Relaxed structures from a DFT study of the etch step (*N)2HfF2 + HCl(g) → (*N)HfClF2 + *NH (HCl breaking the Hf-N back bond; once the site has reacted with 1 HF; Hf in place of the reacting Si atom; the site also has a dative bond to *NH; the site also has a dative bond to *NH2) on β-Si3N4(0001) with 6.0 NH2 and 6.0 NH per nm²

They can include metastable forms, forms that only their symmetry keeps from distorting, and reference structures, such as a clean host or a free molecule. Many lattices were held, and may come from another functional. Learned potentials proposed many of the starting structures, and made any amorphous part.

A slab (1 Cl, 2 F, 45 H, 1 Hf, 68 N and 44 Si atoms), relaxed in r2SCAN+rVV10 with the first 60 atoms held:
161
Lattice="13.1581 0 0 -6.5791 11.3953 0 0 0 25" pbc="T T F"
H 10.907 0.976 6
H 6.859 1.361 6
H 1.971 1.461 6
H 4.328 4.775 6
H 0.28 5.159 6
H 8.55 5.26 6
H -2.251 8.573 6
H 6.859 8.958 6
H 1.971 9.058 6
H 4.546 1.866 6.36
H -0.657 2.727 6.36
H 9.269 3.005 6.359
H -2.033 5.664 6.36
H 5.922 6.525 6.36
H 2.689 6.803 6.359
H 4.546 9.463 6.36
H -0.657 10.323 6.36
H -3.89 10.602 6.359
N 8.772 0 7.197
Si 10.487 0.212 7.197
Si 7.731 1.379 7.197
Si 1.52 2.207 7.197
N -0.203 2.392 7.197
N 4.609 2.426 7.197
N 8.752 2.779 7.197
N 2.193 3.798 7.197
Si 3.908 4.011 7.197
Si 1.152 5.177 7.197
Si 8.099 6.006 7.197
N -1.97 6.225 7.197
N 6.376 6.191 7.197
N 2.173 6.577 7.197
N -4.386 7.597 7.197
Si -2.672 7.809 7.197
Si 7.731 8.975 7.197
Si 1.52 9.804 7.197
N -0.203 9.989 7.197
N 4.609 10.023 7.197
N -4.406 10.375 7.197
N 4.386 0 8.649
N 10.985 1.02 8.649
N 1.97 1.372 8.649
N 6.783 1.406 8.649
Si 5.059 1.591 8.649
Si -1.152 2.42 8.649
Si 9.251 3.586 8.649
N -2.193 3.799 8.649
N 4.406 4.818 8.649
N 0.203 5.205 8.649
N 8.549 5.171 8.649
Si -1.52 5.389 8.649
Si 5.427 6.218 8.649
Si 2.672 7.384 8.649
N 4.386 7.597 8.649
N -2.173 8.617 8.649
N 1.97 8.969 8.649
N 6.782 9.003 8.649
Si 5.059 9.188 8.649
Si -1.152 10.017 8.649
Si -3.908 11.183 8.649
N 8.774 0.013 10.119
Si 10.495 0.205 10.106
Si 7.739 1.399 10.103
Si 1.504 2.208 10.089
N -0.219 2.403 10.091
N 4.64 2.42 10.097
N 8.761 2.799 10.098
Si 3.92 3.993 10.097
Si 1.163 5.178 10.095
Si 8.086 6 10.105
N -1.95 6.213 10.099
N 6.356 6.187 10.099
N 2.172 6.594 10.106
N 8.772 7.587 10.127
Si -2.666 7.796 10.103
Si 7.739 8.976 10.101
Si 1.511 9.822 10.094
N -0.214 9.981 10.093
N 4.619 10.012 10.098
N -4.384 10.363 10.088
N 2.201 3.798 10.151
N 2.052 1.336 11.432
Si 2.657 7.437 11.548
N 1.979 9.013 11.545
Si -3.885 11.165 11.545
N 10.983 1.005 11.562
N 6.795 1.417 11.557
Si 5.077 1.564 11.55
Si -1.158 2.399 11.565
Si 9.249 3.6 11.567
N 4.395 4.816 11.556
N 0.218 5.157 11.552
N 8.538 5.176 11.56
Si -1.509 5.382 11.561
Si 5.419 6.219 11.564
N -2.171 8.594 11.557
N 6.799 9.01 11.558
Si 5.08 9.197 11.565
Si -1.145 9.981 11.563
N -2.184 3.796 11.657
N 4.379 7.604 11.67
N -2.167 11.368 11.664
H 2.22 1.932 12.236
N 4.538 2.438 12.926
N 8.738 2.73 12.945
N 6.42 6.215 12.946
N -1.983 6.259 12.947
N 2.053 6.638 12.942
N -0.146 9.968 12.948
N 4.582 10.078 12.943
Si 10.468 0.248 13.039
Si 7.715 1.363 13.026
N -0.198 2.239 12.978
H 0.646 2.803 13.029
Si 3.9 4.008 12.991
Si 1.149 5.205 12.993
Si 8.121 6.013 13.024
Si -2.675 7.826 13.031
Si 7.728 8.979 13.03
Si 1.548 9.811 13.023
N -4.44 10.373 12.957
H 0.145 1.282 13.062
N 8.767 0.004 13.17
N -4.384 7.606 13.171
N 2.221 3.918 13.352
H 9.499 2.659 13.626
H -2.388 5.636 13.648
H 6.106 6.908 13.628
H -0.497 10.639 13.633
H 4.197 1.829 13.666
H 4.265 9.442 13.672
H -3.745 10.4 13.701
H 2.604 6.88 13.758
N 10.85 1.155 14.444
N 6.713 1.254 14.425
N 8.7 5.189 14.424
N -2.251 8.722 14.438
N 6.727 8.886 14.439
H -0.406 4.328 14.541
N 0.298 5.067 14.531
N 2.103 9.013 14.464
H 11.75 1.594 14.584
H 6.014 1.951 14.631
H 8.411 4.231 14.565
N 4.353 4.713 14.555
H 4.367 5.728 14.593
H -1.28 8.934 14.612
H 6.163 9.704 14.638
H 1.575 8.226 14.815
H 5.248 4.408 14.926
H -0.14 5.903 14.903
H 2.28 9.656 15.225
H 7.172 0.937 15.268
H 10.408 0.879 15.31
H 8.659 5.721 15.284
H -2.74 8.471 15.286
H 7.246 8.625 15.27
Hf 2.226 3.934 15.465
F 3.441 2.441 15.753
F 2.457 5.564 16.463
Cl 0.502 2.666 16.575

A slab (1 Cl, 2 F, 45 H, 1 Hf, 68 N and 44 Si atoms), relaxed in r2SCAN+rVV10 with the first 60 atoms held:
161
Lattice="13.1581 0 0 -6.5791 11.3953 0 0 0 25" pbc="T T F"
H 10.907 0.976 6
H 6.859 1.361 6
H 1.971 1.461 6
H 4.328 4.775 6
H 0.28 5.159 6
H 8.55 5.26 6
H -2.251 8.573 6
H 6.859 8.958 6
H 1.971 9.058 6
H 4.546 1.866 6.36
H -0.657 2.727 6.36
H 9.269 3.005 6.359
H -2.033 5.664 6.36
H 5.922 6.525 6.36
H 2.689 6.803 6.359
H 4.546 9.463 6.36
H -0.657 10.323 6.36
H -3.89 10.602 6.359
N 8.772 0 7.197
Si 10.487 0.212 7.197
Si 7.731 1.379 7.197
Si 1.52 2.207 7.197
N -0.203 2.392 7.197
N 4.609 2.426 7.197
N 8.752 2.779 7.197
N 2.193 3.798 7.197
Si 3.908 4.011 7.197
Si 1.152 5.177 7.197
Si 8.099 6.006 7.197
N -1.97 6.225 7.197
N 6.376 6.191 7.197
N 2.173 6.577 7.197
N -4.386 7.597 7.197
Si -2.672 7.809 7.197
Si 7.731 8.975 7.197
Si 1.52 9.804 7.197
N -0.203 9.989 7.197
N 4.609 10.023 7.197
N -4.406 10.375 7.197
N 4.386 0 8.649
N 10.985 1.02 8.649
N 1.97 1.372 8.649
N 6.783 1.406 8.649
Si 5.059 1.591 8.649
Si -1.152 2.42 8.649
Si 9.251 3.586 8.649
N -2.193 3.799 8.649
N 4.406 4.818 8.649
N 0.203 5.205 8.649
N 8.549 5.171 8.649
Si -1.52 5.389 8.649
Si 5.427 6.218 8.649
Si 2.672 7.384 8.649
N 4.386 7.597 8.649
N -2.173 8.617 8.649
N 1.97 8.969 8.649
N 6.782 9.003 8.649
Si 5.059 9.188 8.649
Si -1.152 10.017 8.649
Si -3.908 11.183 8.649
N 8.775 0.005 10.116
Si 10.494 0.199 10.102
Si 7.741 1.392 10.099
Si 1.504 2.212 10.095
N -0.221 2.398 10.099
N 4.636 2.415 10.098
N 8.756 2.796 10.096
Si 3.922 3.993 10.1
Si 1.162 5.182 10.094
Si 8.086 6.006 10.102
N -1.955 6.211 10.097
N 6.359 6.194 10.095
N 2.176 6.592 10.098
N -4.384 7.592 10.127
Si -2.664 7.796 10.103
Si 7.74 8.982 10.102
Si 1.509 9.814 10.095
N -0.216 9.983 10.094
N 4.62 10.008 10.097
N -4.393 10.378 10.095
N 2.203 3.801 10.151
N 2.013 1.351 11.466
Si 5.086 1.561 11.548
N 0.215 5.173 11.538
N 1.974 8.999 11.546
N 10.982 1.002 11.558
N 6.802 1.408 11.553
Si -1.171 2.413 11.558
Si 9.237 3.605 11.559
N 4.421 4.806 11.555
N 8.527 5.179 11.558
Si -1.506 5.382 11.559
Si 5.424 6.218 11.561
Si 2.651 7.417 11.552
N -2.168 8.592 11.558
N 6.8 9.006 11.558
Si 5.082 9.184 11.559
Si -1.151 9.985 11.562
Si -3.899 11.181 11.558
N 10.954 3.801 11.652
N 4.375 7.596 11.668
N -2.176 11.373 11.662
H 2.206 1.985 12.241
N 4.581 2.431 12.932
N 8.735 2.729 12.941
N 6.419 6.218 12.947
N -1.985 6.254 12.948
N 2.058 6.581 12.926
N -0.145 9.978 12.944
N 4.587 10.059 12.94
Si 10.48 0.223 13.026
Si 7.718 1.356 13.024
N -0.221 2.483 12.977
Si 3.948 4.004 13
Si 1.154 5.119 12.977
Si 8.118 6.016 13.022
Si -2.671 7.823 13.031
Si 7.729 8.976 13.03
Si 1.549 9.807 13.018
N -4.437 10.368 12.963
H 0.465 1.752 13.117
N 8.776 0.002 13.167
N -4.38 7.605 13.174
N 2.283 3.898 13.351
H 9.472 2.728 13.643
H -2.389 5.633 13.65
H 6.104 6.912 13.628
H -0.497 10.643 13.633
H 4.217 1.824 13.661
H 2.667 6.752 13.719
H 4.231 9.425 13.653
H -3.733 10.383 13.701
H -0.812 2.544 13.797
N 6.735 1.25 14.433
N 8.689 5.184 14.427
N -2.245 8.722 14.436
N 6.724 8.865 14.437
N 2.117 9.001 14.446
N 10.889 1.065 14.484
H 6.018 1.924 14.649
H 8.35 4.244 14.581
H -0.441 4.474 14.639
N 4.404 4.67 14.58
N 0.354 5.097 14.552
H -1.271 8.923 14.61
H 6.122 9.658 14.619
H 4.394 5.683 14.661
H 1.642 8.164 14.752
H 11.825 1.041 14.869
H 5.306 4.372 14.94
H 0.063 6.003 14.905
H 10.225 0.919 15.234
H 2.255 9.621 15.234
H 7.173 0.888 15.268
H 8.647 5.73 15.279
H -2.73 8.463 15.284
H 7.246 8.632 15.273
Hf 2.248 3.848 15.434
F 3.448 2.348 15.743
Cl 0.453 2.515 16.389
F 2.484 5.409 16.538
